Relaxed structures: Zn0.625Cd0.375S0.5625Se0.4375/In0.125Al0.875As0.6875P0.3125 on Ge(110)

Each layer is strained to the substrate's lattice, and an alloy is one quasirandom cell.

Bulk Zn0.625Cd0.375S0.5625Se0.4375, strained in its (110) plane (6 Cd, 9 S, 7 Se and 10 Zn atoms), relaxed in r2SCAN+rVV10:
32
Lattice="7.9903 0 0 0 11.3 0 0 0 8.0467" pbc="T T T"
Se 2.077 4.378 1.029
Cd 7.933 5.866 1.037
Se 5.996 9.819 1.026
Se 5.908 4.23 1.142
Zn 4.037 5.803 1.123
Zn 0.019 11.24 1.121
Zn 3.965 11.176 1.062
S 1.988 9.939 1.16
Se 4.094 1.271 3.048
Zn 2.034 8.528 3.03
S 7.869 1.295 3.051
Zn 6.024 2.748 3.081
Cd 1.947 2.752 3.076
S 3.993 7.153 3.052
S 0.013 7.341 3.059
Zn 5.962 8.479 3.084
S 5.895 4.239 4.881
Zn 4.027 5.68 4.913
S 1.991 9.94 4.882
Zn 7.955 11.165 4.925
S 2.097 4.384 4.995
Cd 7.952 5.716 4.982
S 5.995 9.828 5.004
Zn 4.023 11.098 4.98
Se 3.984 1.118 7.021
Se 0.011 1.168 7.021
Cd 2.029 2.836 6.973
Cd 5.962 2.821 6.98
Se 4.115 7.011 7.011
S 7.903 7.228 6.99
Zn 6.019 8.542 6.968
Cd 2.019 8.608 7.039

Bulk In0.125Al0.875As0.6875P0.3125, strained in its (110) plane (14 Al, 11 As, 2 In and 5 P atoms), relaxed in r2SCAN+rVV10:
32
Lattice="7.9903 0 0 0 11.3 0 0 0 7.9937" pbc="T T T"
P 1.993 4.256 1.016
As 6.002 4.279 1.006
Al 0.057 5.666 1.015
As 2.087 9.766 1.004
Al 4.019 11.262 1.018
In 7.968 11.277 1.021
Al 3.943 5.629 1.058
P 5.899 9.846 1.108
As 3.982 1.435 2.983
Al 2.01 2.889 2.959
Al 5.981 2.866 3.008
P 3.994 7.042 2.993
P 7.988 7.059 2.984
Al 2.005 8.379 3.01
Al 5.979 8.405 2.969
As 0.013 1.524 3.082
Al 3.988 5.672 4.934
As 5.998 9.937 4.888
Al 0.021 0.021 4.979
Al 3.972 0.013 4.985
As 2.003 4.268 4.978
As 5.993 4.297 4.99
Al 0.015 5.708 4.977
As 1.99 9.851 4.988
As 0.006 1.502 6.916
As 3.994 1.412 7.014
Al 2.018 2.896 7.032
Al 5.976 2.871 6.985
P 0.092 6.973 7.004
As 3.898 6.95 6.995
Al 1.966 8.41 6.979
In 6.014 8.44 7.018

A superlattice of the two layers (28 Al, 22 As, 12 Cd, 4 In, 10 P, 18 S, 14 Se and 20 Zn atoms), relaxed in r2SCAN:
128
Lattice="7.9903 0 0 0 11.3 0 0 0 32.0807" pbc="T T T"
Cd 7.969 5.774 0.87
Zn 3.924 11.247 0.897
Zn 0.035 0.009 1.045
Se 2.083 4.182 0.967
S 1.972 9.834 0.998
Se 5.916 4.116 1.085
Zn 4.014 5.717 1.052
Se 5.988 9.891 1.139
Zn 2.025 8.41 2.934
Se 4.076 1.148 3.041
S 3.989 7.03 3.023
S 0.006 7.203 2.967
S 7.874 1.196 3.09
Cd 1.948 2.635 3.086
Zn 6.013 2.621 3.058
Zn 5.961 8.366 3.07
S 5.893 4.139 4.835
S 1.986 9.806 4.807
Zn 4.024 5.579 4.894
Cd 7.946 5.634 4.944
Zn 7.953 11.034 4.919
S 2.09 4.29 4.977
S 5.995 9.694 5.006
Zn 4.021 10.969 4.964
Cd 5.956 2.702 6.93
Se 3.975 0.992 7.011
Se 0.012 1.053 6.997
Cd 2.029 2.733 6.962
Se 4.11 6.893 6.997
S 7.903 7.096 6.994
Zn 6.019 8.415 6.967
Cd 2.016 8.488 6.985
Se 5.901 4.104 9.149
Se 2.071 4.249 9.089
Zn 4.03 5.679 9.148
Cd 7.928 5.751 9.114
Se 5.996 9.691 9.077
Zn 0.019 11.114 9.128
Zn 3.963 11.053 9.111
S 1.983 9.806 9.17
S 7.869 1.17 11.04
Se 4.095 1.128 11.12
Zn 6.022 2.619 11.091
S 3.991 7.042 11.075
Zn 2.032 8.415 11.056
Zn 5.964 8.365 11.149
Cd 1.95 2.625 11.151
S 0.014 7.213 11.163
S 5.898 4.138 12.863
Zn 4.026 5.534 12.898
S 1.986 9.814 12.918
Zn 7.953 11.052 12.914
S 2.099 4.265 13.063
Cd 7.952 5.601 13.111
S 6.01 9.683 13.101
Zn 4.03 10.969 13.079
Se 0.019 1.26 14.845
Se 4.115 6.874 15.01
Se 3.99 1.135 15.065
Cd 5.964 2.915 15.1
Cd 1.996 8.461 15.062
Cd 2.037 2.942 15.237
Zn 6.01 8.477 15.155
S 7.881 7.004 15.255
P 5.891 9.793 17.077
In 7.931 11.256 17.137
As 6 4.406 17.2
P 1.988 4.48 17.212
Al 0.014 5.794 17.222
Al 3.976 5.751 17.197
As 2.097 9.86 17.204
Al 4.055 11.25 17.166
As 3.993 1.541 19.046
As 0.015 1.627 19.117
Al 2.017 3.014 19.06
P 3.999 7.166 19.119
Al 5.98 8.519 19.058
Al 5.983 2.973 19.152
P 7.983 7.189 19.152
Al 2.005 8.486 19.18
Al 3.987 5.766 21.046
As 5.999 10.073 20.957
Al 0.029 0.149 21.061
Al 3.969 0.138 21.07
As 2.004 4.355 21.1
As 5.996 4.394 21.136
Al 0.019 5.802 21.104
As 1.992 9.975 21.133
As 0.007 1.603 23.028
As 3.996 1.518 23.109
Al 2.02 2.995 23.147
Al 5.978 2.971 23.124
P 0.095 7.092 23.102
As 3.901 7.061 23.102
Al 1.97 8.527 23.112
In 6.015 8.559 23.082
Al 4.025 0.068 25.102
In 7.969 0.085 25.146
P 1.993 4.371 25.105
As 6.008 4.388 25.129
Al 0.058 5.777 25.089
As 2.092 9.874 25.137
Al 3.948 5.737 25.164
P 5.9 9.948 25.18
As 3.989 1.566 27.043
Al 2.012 3.006 27.04
P -0.001 7.161 27.038
Al 5.979 8.502 27.039
Al 5.986 2.991 27.144
P 3.999 7.128 27.116
Al 2.011 8.471 27.134
As 0.017 1.64 27.216
As 5.998 10.079 28.919
Al 3.976 0.133 29.022
Al 0.025 5.818 29.018
Al 0.031 0.131 29.123
As 2 4.361 29.068
Al 3.982 5.783 29.09
As 2.009 9.976 29.092
As 6.002 4.394 29.164
P 0.119 7.19 30.92
Al 2.009 2.86 31.019
In 6.003 8.523 30.98
As 3.989 1.441 31.073
Al 5.985 2.846 31.086
As 3.885 7.081 31.15
Al 1.981 8.583 31.108
As 0.011 1.461 31.178
